Relaxed surfaces of YSc5Pd6 (P4/mmm)

Miller indices refer to the conventional cell with roughly a = 3.3 Å, c = 20.1 Å. A slab's termination, or an adsorbate's site, needn't be the most stable one. Unless it was free, the lattice is the bulk crystal's, which may come from another functional.

A (110) slab (30 Pd, 25 Sc and 5 Y atoms), relaxed in r2SCAN:
60
Lattice="4.7123 0 0 0 19.9131 0 0 0 24.7247" pbc="T T F"
Y 0 0 7.407
Sc 0 3.451 7.666
Sc 0 6.71 7.703
Sc 0 9.957 7.712
Sc 0 13.203 7.703
Sc 0 16.462 7.666
Pd 2.356 1.899 7.827
Pd 2.356 18.014 7.827
Pd 2.356 5.088 7.909
Pd 2.356 8.332 7.929
Pd 2.356 11.581 7.929
Pd 2.356 14.825 7.909
Y 2.356 0 9.94
Pd 0 1.879 9.906
Pd 0 18.034 9.906
Sc 2.356 3.429 10.029
Pd 0 5.075 9.99
Sc 2.356 6.691 10.047
Pd 0 8.32 10.002
Pd 0 11.594 10.002
Sc 2.356 13.222 10.047
Pd 0 14.838 9.99
Sc 2.356 16.484 10.029
Sc 2.356 9.957 10.052
Y 0 0 12.362
Pd 2.356 1.884 12.362
Sc 0 3.418 12.362
Pd 2.356 5.072 12.362
Sc 0 6.684 12.362
Pd 2.356 8.324 12.362
Sc 0 9.957 12.362
Pd 2.356 11.589 12.362
Sc 0 13.229 12.362
Pd 2.356 14.841 12.362
Sc 0 16.495 12.362
Pd 2.356 18.03 12.362
Sc 2.356 3.429 14.696
Pd 0 5.075 14.735
Sc 2.356 6.691 14.678
Pd 0 8.32 14.723
Sc 2.356 9.957 14.672
Pd 0 11.594 14.723
Sc 2.356 13.222 14.678
Pd 0 14.838 14.735
Sc 2.356 16.484 14.696
Y 2.356 0 14.785
Pd 0 1.879 14.819
Pd 0 18.034 14.819
Pd 2.356 5.088 16.815
Pd 2.356 8.332 16.795
Pd 2.356 11.581 16.795
Pd 2.356 14.825 16.815
Pd 2.356 1.899 16.898
Pd 2.356 18.014 16.898
Sc 0 6.71 17.022
Sc 0 9.957 17.012
Sc 0 13.203 17.022
Sc 0 3.451 17.059
Sc 0 16.462 17.059
Y 0 0 17.317

A (106) slab (30 Pd, 25 Sc and 5 Y atoms), relaxed in r2SCAN:
60
Lattice="3.3321 0 0 0 28.2177 0 0 0 25.1132" pbc="T T F"
Y 0 14.12 7.666
Sc 0 9.158 7.78
Sc 0 4.479 7.881
Pd 1.666 11.525 7.873
Sc 0 18.828 7.883
Sc 0 23.462 7.911
Sc 0 28.087 7.92
Pd 1.666 6.799 8.058
Pd 1.666 16.56 8.102
Pd 1.666 21.147 8.149
Pd 1.666 2.172 8.166
Pd 1.666 25.772 8.171
Pd 1.666 9.141 9.971
Y 0 11.689 10.145
Pd 1.666 4.502 10.176
Sc 0 6.845 10.171
Pd 1.666 14.203 10.175
Sc 0 16.469 10.22
Pd 1.666 18.805 10.193
Sc 0 21.128 10.244
Pd 1.666 23.449 10.216
Pd 1.666 28.089 10.235
Sc 0 2.195 10.268
Sc 0 25.772 10.266
Pd 1.666 6.777 12.427
Pd 1.666 16.472 12.542
Sc 0 18.787 12.534
Pd 1.666 21.116 12.542
Pd 1.666 2.19 12.571
Sc 0 4.531 12.56
Y 0 9.331 12.557
Sc 0 14.131 12.553
Sc 0 23.44 12.557
Pd 1.666 25.764 12.571
Sc 0 28.092 12.58
Pd 1.666 11.885 12.686
Sc 0 16.466 14.846
Sc 0 21.108 14.847
Sc 0 2.193 14.893
Pd 1.666 4.458 14.938
Sc 0 11.817 14.943
Pd 1.666 14.16 14.937
Pd 1.666 18.79 14.879
Pd 1.666 23.431 14.897
Sc 0 25.752 14.869
Pd 1.666 28.074 14.92
Y 0 6.973 14.969
Pd 1.666 9.521 15.142
Pd 1.666 16.49 16.948
Pd 1.666 21.108 16.942
Pd 1.666 2.102 17.011
Pd 1.666 25.733 16.965
Pd 1.666 11.863 17.056
Pd 1.666 7.137 17.241
Sc 0 14.183 17.232
Sc 0 18.792 17.193
Sc 0 23.417 17.202
Sc 0 28.052 17.23
Sc 0 9.504 17.333
Y 0 4.542 17.447

A (111) slab (30 Pd, 25 Sc and 5 Y atoms), relaxed in r2SCAN with the first 22 atoms held:
60
Lattice="4.7123 0 0 2.3562 20.052 0 0 0 26.8097" pbc="T T F"
Pd 2.356 1.38 11.389
Sc 4.712 2.895 11.568
Pd 2.356 4.54 11.762
Sc 4.712 6.12 11.949
Pd 2.356 7.732 12.14
Sc 4.712 9.334 12.33
Pd 2.356 10.935 12.519
Sc 4.712 12.548 12.71
Pd 2.356 14.128 12.897
Sc 4.712 15.773 13.092
Pd 2.356 17.288 13.271
Y 4.712 19.221 13.5
Pd 4.712 1.103 13.728
Sc 2.356 2.618 13.908
Pd 4.712 4.263 14.102
Sc 2.356 5.843 14.289
Pd 4.712 7.456 14.48
Sc 2.356 9.057 14.67
Pd 4.712 10.658 14.859
Sc 2.356 12.271 15.05
Pd 4.712 13.851 15.237
Sc 2.356 15.496 15.431
Sc 4.712 9.81 7.87
Sc 4.712 13.059 8.038
Pd 2.356 11.393 8.124
Sc 4.712 16.32 8.43
Pd 2.356 14.672 8.463
Y 4.712 19.791 8.621
Pd 2.356 17.859 8.797
Pd 4.712 1.582 9.246
Sc 2.356 3.154 9.263
Sc 2.356 6.424 9.578
Pd 4.712 4.787 9.657
Pd 4.712 8.03 9.922
Sc 2.356 9.602 10.069
Pd 4.712 11.249 10.158
Sc 2.356 12.837 10.391
Pd 4.712 14.429 10.527
Sc 2.356 16.067 10.778
Pd 4.712 17.622 10.848
Y 2.356 19.509 11.126
Pd 4.712 17.04 15.695
Y 2.356 18.929 15.884
Pd 2.356 0.757 16.147
Sc 4.712 2.309 16.228
Pd 2.356 3.945 16.472
Sc 4.712 5.545 16.551
Pd 2.356 7.187 16.751
Pd 2.356 10.41 16.958
Sc 4.712 8.763 17.057
Pd 2.356 13.628 17.348
Sc 4.712 12.004 17.365
Sc 4.712 15.232 17.756
Pd 2.356 16.797 17.767
Pd 4.712 0.515 18.21
Y 4.712 18.639 18.397
Pd 4.712 3.688 18.52
Sc 2.356 2.056 18.576
Pd 4.712 6.686 18.824
Sc 2.356 5.356 18.854

A (216) slab (48 Pd, 40 Sc and 8 Y atoms), relaxed in r2SCAN:
96
Lattice="7.4508 0 0 -2.9803 21.8283 0 0 0 25.0515" pbc="T T F"
Y 1.748 4.261 7.645
Sc 4.568 0.608 7.884
Pd 3.729 6.471 7.942
Sc 6.046 8.167 7.866
Sc 3.059 11.762 7.914
Sc 0.08 15.295 7.924
Sc 4.556 18.857 7.905
Pd 6.866 2.263 8.005
Pd 0.818 9.897 8.095
Pd 5.31 13.445 8.129
Pd 2.327 17.014 8.117
Pd -0.655 20.591 8.093
Y 5.861 4.781 8.77
Pd 0.698 6.776 9.006
Sc 1.502 1.085 9.096
Sc 2.943 8.686 9.118
Sc -0.023 12.197 9.13
Sc 4.446 15.765 9.114
Sc 1.468 19.345 9.092
Pd 5.141 10.441 9.234
Pd -0.822 17.54 9.25
Pd 3.669 21.122 9.221
Pd 3.662 2.807 9.259
Pd 2.158 13.983 9.266
Pd 0.842 3.567 10.375
Pd 5.255 7.642 10.396
Sc 6.027 1.79 10.483
Y 3.05 5.558 10.524
Sc 0.036 9.263 10.534
Pd 2.325 11.131 10.501
Pd -0.647 14.673 10.519
Pd 3.83 18.254 10.493
Sc -1.439 20.013 10.533
Pd 0.861 21.826 10.489
Sc 4.515 12.87 10.573
Sc 1.533 16.446 10.555
Y -0.068 6.064 11.692
Pd 0.775 0.566 11.786
Sc 2.967 2.358 11.847
Pd 5.236 4.054 11.806
Pd 2.292 8.178 11.755
Pd -0.701 11.681 11.819
Pd 3.76 15.266 11.812
Sc -1.484 17.012 11.846
Pd 0.784 18.841 11.787
Sc 2.989 20.6 11.815
Sc 4.489 9.868 11.871
Sc 1.491 13.442 11.863
Pd 5.171 1.138 13.232
Sc -0.018 2.95 13.181
Pd -0.766 8.764 13.245
Sc 1.503 10.461 13.205
Sc -1.499 14.047 13.237
Sc 2.974 17.635 13.205
Pd -2.27 19.381 13.24
Sc -0.001 21.205 13.188
Pd 2.179 4.64 13.296
Pd 3.695 12.252 13.265
Pd 0.706 15.805 13.265
Y 4.538 6.754 13.359
Sc 4.435 3.555 14.517
Y 1.42 7.26 14.528
Sc 2.929 14.633 14.519
Sc -0.043 18.201 14.496
Pd 2.137 19.973 14.533
Sc 4.426 21.776 14.479
Pd 2.146 1.687 14.55
Sc 5.894 11.028 14.568
Pd 0.629 12.821 14.563
Pd 5.111 16.392 14.559
Pd 6.667 5.176 14.656
Pd 3.628 9.251 14.676
Pd 6.78 2.377 15.818
Pd 0.809 10.012 15.793
Pd 5.272 13.524 15.831
Pd 2.312 17.106 15.802
Pd -0.668 20.664 15.785
Sc 4.493 0.621 15.922
Sc 1.527 4.132 15.934
Sc 4.495 18.881 15.937
Pd 3.773 6.043 16.045
Sc 2.968 11.733 15.955
Sc 0.022 15.302 15.96
Y 6.06 8.037 16.281
Pd -0.836 17.632 16.935
Pd 3.631 21.202 16.922
Pd 3.652 2.921 16.956
Pd 5.056 10.555 17.046
Pd 2.146 14.056 16.958
Sc 1.411 1.056 17.137
Pd 0.741 6.347 17.11
Sc 4.385 15.79 17.147
Sc 1.41 19.351 17.128
Sc 5.876 4.651 17.185
Sc -0.098 12.21 17.167
Y 2.723 8.557 17.407
